Relaxed surfaces of ScSi (Cmcm)

Miller indices refer to the conventional cell with roughly a = 4.0 Å, b = 9.9 Å, c = 3.7 Å. A slab's termination, or an adsorbate's site, needn't be the most stable one. Unless it was free, the lattice is the bulk crystal's, which may come from another functional.

A (010) slab with H added as an adsorbate (HSc8Si8), relaxed in RPBE with the first 8 atoms held:
17
Lattice="3.6939 4.0297 0 -3.6939 4.0297 0 0 0 22.6711" pbc="T T F"
Sc -2.77 4.03 6.327
Sc 0.923 4.03 6.327
Si -0.923 2.015 6.722
Si -0.923 6.045 6.722
Si 0.923 2.015 8.396
Si 0.923 6.045 8.396
Sc -0.923 4.03 8.97
Sc 2.77 4.03 8.97
Sc 0.918 2.015 11.212
Sc 0.917 6.045 11.207
Si -0.93 4.029 11.776
Si 2.764 4.031 11.776
Si -2.776 3.932 13.376
Si 0.918 4.128 13.376
Sc -0.735 2.015 13.991
Sc -1.123 6.045 13.991
H 0.916 2.015 15.236

A (010) slab with H added as an adsorbate (HSc8Si8), relaxed in RPBE with the first 8 atoms held:
17
Lattice="3.6939 4.0297 0 -3.6939 4.0297 0 0 0 22.6711" pbc="T T F"
Sc -2.77 4.03 6.327
Sc 0.923 4.03 6.327
Si -0.923 2.015 6.722
Si -0.923 6.045 6.722
Si 0.923 2.015 8.396
Si 0.923 6.045 8.396
Sc -0.923 4.03 8.97
Sc 2.77 4.03 8.97
Sc 0.934 2.016 11.191
Sc 0.913 6.046 11.191
Si -0.923 4.023 11.777
Si 2.77 4.038 11.777
Si -2.77 4.031 13.379
Si 0.923 4.031 13.379
Sc -0.923 6.046 13.932
Sc -0.923 2.016 14.05
H -0.923 2.028 15.911
